Relaxed point defects in AgCu2As2Na2K (C2/m)

Each is one defect in a periodic cell, named by the atoms that it adds and removes. Nearby atoms may have rearranged, and its site needn't be the most stable one. Unless it was free, the lattice is the bulk crystal's, which may come from another functional.

One Ag vacancy (Ag7As16Cu16K8Na16, net moment 0.6 μB), relaxed in r2SCAN:
63
Lattice="0 10.7242 0 9.5501 -16.0863 0.1039 15.4974 -16.0863 -13.3979" pbc="T T T"
Cu 17.876 -17.416 -13.367
Cu 17.903 -14.726 -13.359
Cu 17.903 -12.085 -13.359
Cu 17.876 -9.394 -13.367
Na 15.64 -15.998 -11.652
Na 15.64 -10.812 -11.652
As 17.285 -18.767 -11.55
As 17.285 -13.405 -11.581
As 22.072 -26.819 -11.502
Na 20.395 -24.13 -11.527
As 22.072 -21.44 -11.502
Na 20.41 -18.767 -11.545
K 14.029 -13.405 -10.062
K 14.035 -8.043 -10.053
K 18.776 -21.457 -9.987
K 18.776 -16.077 -9.987
Na 17.172 -13.405 -8.459
Na 12.389 -10.724 -8.47
As 10.735 -8.043 -8.492
Na 12.389 -5.363 -8.47
As 10.735 -2.681 -8.497
Na 17.169 -18.767 -8.402
As 15.51 -16.084 -8.448
As 15.51 -10.726 -8.448
Cu 10.139 -9.385 -6.668
Cu 10.139 -6.701 -6.668
Ag 7.749 -5.362 -6.699
Cu 10.134 -4.019 -6.67
Cu 10.134 -1.343 -6.67
Ag 7.749 0 -6.699
Cu 14.909 -17.425 -6.625
Cu 14.913 -14.743 -6.624
Ag 12.524 -13.405 -6.647
Cu 14.913 -12.067 -6.624
Cu 14.909 -9.385 -6.625
Ag 12.524 -8.043 -6.647
Na 7.879 -8.043 -4.892
As 14.312 -18.767 -4.801
Na 12.659 -16.087 -4.824
As 14.312 -13.405 -4.797
As 9.537 -10.726 -4.846
Na 12.659 -10.724 -4.824
As 9.537 -5.36 -4.846
Na 7.875 -2.681 -4.835
K 6.271 -5.353 -3.307
K 6.271 -0.009 -3.307
K 11.019 -13.405 -3.232
K 11.012 -8.043 -3.241
Na 4.652 -2.681 -1.767
As 2.976 0.008 -1.792
As 2.976 5.354 -1.792
As 7.762 -8.043 -1.743
As 7.763 -2.681 -1.713
Na 4.638 2.681 -1.749
Na 9.408 -10.812 -1.642
Na 9.408 -5.274 -1.642
Ag 0 8.043 0
Cu 7.171 -9.394 0.073
Cu 7.171 -6.692 0.073
Ag 4.775 -5.362 0.052
Cu 7.145 -4.001 0.065
Cu 7.145 -1.361 0.065
Ag 4.775 0 0.052
